Relaxed surfaces of AuV3C2 (R-3m)

Miller indices refer to the conventional cell with roughly a = 2.9 Å, c = 163.9 Å. A slab's termination, or an adsorbate's site, needn't be the most stable one. Unless it was free, the lattice is the bulk crystal's, which may come from another functional.

A (0001) slab (6 Au, 12 C and 18 V atoms), relaxed in RPBE:
36
Lattice="2.9584 0 0 -1.4792 2.5621 0 0 0 67.5279" pbc="T T F"
Au 0 0 7.285
Au 0 1.708 9.763
V 1.479 0.854 12.001
C 0 1.708 13.024
V 0 0 14.287
C 1.479 0.854 15.519
V 0 1.708 16.578
V 0 0 18.83
C 1.479 0.854 19.886
V 0 1.708 21.128
C 0 0 22.37
V 1.479 0.854 23.427
V 0 1.708 25.677
C 0 0 26.735
V 1.479 0.854 27.968
C 0 1.708 29.23
V 0 0 30.245
Au 0 1.708 32.51
Au 1.479 0.854 35.018
V 0 0 37.283
C 1.479 0.854 38.298
V 0 1.708 39.56
C 0 0 40.793
V 1.479 0.854 41.851
V 0 1.708 44.101
C 0 0 45.158
V 1.479 0.854 46.4
C 0 1.708 47.642
V 0 0 48.698
V 1.479 0.854 50.95
C 0 1.708 52.009
V 0 0 53.241
C 1.479 0.854 54.504
V 0 1.708 55.527
Au 1.479 0.854 57.765
Au 0 0 60.243

A (0001) slab with S added as an adsorbate (18 Au, 36 C, 1 S and 54 V atoms), relaxed in RPBE with the first 102 atoms held:
109
Lattice="0 5.1242 0 -4.4377 2.5621 0 0 0 67.5279" pbc="T T F"
Au 0 0 6.035
Au -1.479 2.562 6.035
Au -2.958 5.124 6.035
Au -2.958 1.708 8.513
Au 0 1.708 8.513
Au -1.479 4.27 8.513
V -1.479 0.854 10.751
V -2.958 3.416 10.751
V 0 3.416 10.751
C -2.958 1.708 11.774
C 0 1.708 11.774
C -1.479 4.27 11.774
V 0 0 13.037
V -1.479 2.562 13.037
V -2.958 5.124 13.037
C -1.479 0.854 14.269
C -2.958 3.416 14.269
C 0 3.416 14.269
V -2.958 1.708 15.328
V 0 1.708 15.328
V -1.479 4.27 15.328
V 0 0 17.58
V -1.479 2.562 17.58
V -2.958 5.124 17.58
C -1.479 0.854 18.636
C -2.958 3.416 18.636
C 0 3.416 18.636
V -2.958 1.708 19.878
V 0 1.708 19.878
V -1.479 4.27 19.878
C 0 0 21.12
C -1.479 2.562 21.12
C -2.958 5.124 21.12
V -1.479 0.854 22.177
V -2.958 3.416 22.177
V 0 3.416 22.177
V -2.958 1.708 24.427
V 0 1.708 24.427
V -1.479 4.27 24.427
C 0 0 25.485
C -1.479 2.562 25.485
C -2.958 5.124 25.485
V -1.479 0.854 26.718
V -2.958 3.416 26.718
V 0 3.416 26.718
C -2.958 1.708 27.98
C 0 1.708 27.98
C -1.479 4.27 27.98
V 0 0 28.995
V -1.479 2.562 28.995
V -2.958 5.124 28.995
Au -2.958 1.708 31.26
Au 0 1.708 31.26
Au -1.479 4.27 31.26
Au -1.479 0.854 33.768
Au -2.958 3.416 33.768
Au 0 3.416 33.768
V 0 0 36.033
V -1.479 2.562 36.033
V -2.958 5.124 36.033
C -1.479 0.854 37.048
C -2.958 3.416 37.048
C 0 3.416 37.048
V -2.958 1.708 38.31
V 0 1.708 38.31
V -1.479 4.27 38.31
C 0 0 39.543
C -1.479 2.562 39.543
C -2.958 5.124 39.543
V -1.479 0.854 40.601
V -2.958 3.416 40.601
V 0 3.416 40.601
V -2.958 1.708 42.851
V 0 1.708 42.851
V -1.479 4.27 42.851
C 0 0 43.908
C -1.479 2.562 43.908
C -2.958 5.124 43.908
V -1.479 0.854 45.15
V -2.958 3.416 45.15
V 0 3.416 45.15
C -2.958 1.708 46.392
C 0 1.708 46.392
C -1.479 4.27 46.392
V 0 0 47.448
V -1.479 2.562 47.448
V -2.958 5.124 47.448
V -1.479 0.854 49.7
V -2.958 3.416 49.7
V 0 3.416 49.7
C -2.958 1.708 50.759
C 0 1.708 50.759
C -1.479 4.27 50.759
V 0 0 51.991
V -1.479 2.562 51.991
V -2.958 5.124 51.991
C -1.479 0.854 53.254
C -2.958 3.416 53.254
C 0 3.416 53.254
V -2.958 1.708 54.277
V 0 1.708 54.277
V -1.479 4.27 54.277
Au -1.477 0.877 56.531
Au -2.977 3.403 56.531
Au -4.417 5.966 56.53
Au -1.476 2.452 58.984
Au -4.341 2.614 58.984
Au -3.049 5.177 58.982
S -1.477 4.269 60.593

A (0001) slab with S added as an adsorbate (18 Au, 36 C, 1 S and 54 V atoms), relaxed in RPBE with the first 102 atoms held:
109
Lattice="0 5.1242 0 -4.4377 2.5621 0 0 0 67.5279" pbc="T T F"
Au 0 0 6.035
Au -1.479 2.562 6.035
Au -2.958 5.124 6.035
Au -2.958 1.708 8.513
Au 0 1.708 8.513
Au -1.479 4.27 8.513
V -1.479 0.854 10.751
V -2.958 3.416 10.751
V 0 3.416 10.751
C -2.958 1.708 11.774
C 0 1.708 11.774
C -1.479 4.27 11.774
V 0 0 13.037
V -1.479 2.562 13.037
V -2.958 5.124 13.037
C -1.479 0.854 14.269
C -2.958 3.416 14.269
C 0 3.416 14.269
V -2.958 1.708 15.328
V 0 1.708 15.328
V -1.479 4.27 15.328
V 0 0 17.58
V -1.479 2.562 17.58
V -2.958 5.124 17.58
C -1.479 0.854 18.636
C -2.958 3.416 18.636
C 0 3.416 18.636
V -2.958 1.708 19.878
V 0 1.708 19.878
V -1.479 4.27 19.878
C 0 0 21.12
C -1.479 2.562 21.12
C -2.958 5.124 21.12
V -1.479 0.854 22.177
V -2.958 3.416 22.177
V 0 3.416 22.177
V -2.958 1.708 24.427
V 0 1.708 24.427
V -1.479 4.27 24.427
C 0 0 25.485
C -1.479 2.562 25.485
C -2.958 5.124 25.485
V -1.479 0.854 26.718
V -2.958 3.416 26.718
V 0 3.416 26.718
C -2.958 1.708 27.98
C 0 1.708 27.98
C -1.479 4.27 27.98
V 0 0 28.995
V -1.479 2.562 28.995
V -2.958 5.124 28.995
Au -2.958 1.708 31.26
Au 0 1.708 31.26
Au -1.479 4.27 31.26
Au -1.479 0.854 33.768
Au -2.958 3.416 33.768
Au 0 3.416 33.768
V 0 0 36.033
V -1.479 2.562 36.033
V -2.958 5.124 36.033
C -1.479 0.854 37.048
C -2.958 3.416 37.048
C 0 3.416 37.048
V -2.958 1.708 38.31
V 0 1.708 38.31
V -1.479 4.27 38.31
C 0 0 39.543
C -1.479 2.562 39.543
C -2.958 5.124 39.543
V -1.479 0.854 40.601
V -2.958 3.416 40.601
V 0 3.416 40.601
V -2.958 1.708 42.851
V 0 1.708 42.851
V -1.479 4.27 42.851
C 0 0 43.908
C -1.479 2.562 43.908
C -2.958 5.124 43.908
V -1.479 0.854 45.15
V -2.958 3.416 45.15
V 0 3.416 45.15
C -2.958 1.708 46.392
C 0 1.708 46.392
C -1.479 4.27 46.392
V 0 0 47.448
V -1.479 2.562 47.448
V -2.958 5.124 47.448
V -1.479 0.854 49.7
V -2.958 3.416 49.7
V 0 3.416 49.7
C -2.958 1.708 50.759
C 0 1.708 50.759
C -1.479 4.27 50.759
V 0 0 51.991
V -1.479 2.562 51.991
V -2.958 5.124 51.991
C -1.479 0.854 53.254
C -2.958 3.416 53.254
C 0 3.416 53.254
V -2.958 1.708 54.277
V 0 1.708 54.277
V -1.479 4.27 54.277
Au -1.479 0.854 56.535
Au -2.958 3.416 56.535
Au 0 3.416 56.514
Au 0 0.062 59.021
Au -1.533 2.531 59.021
Au -2.905 5.093 59.021
S 0 3.416 60.698
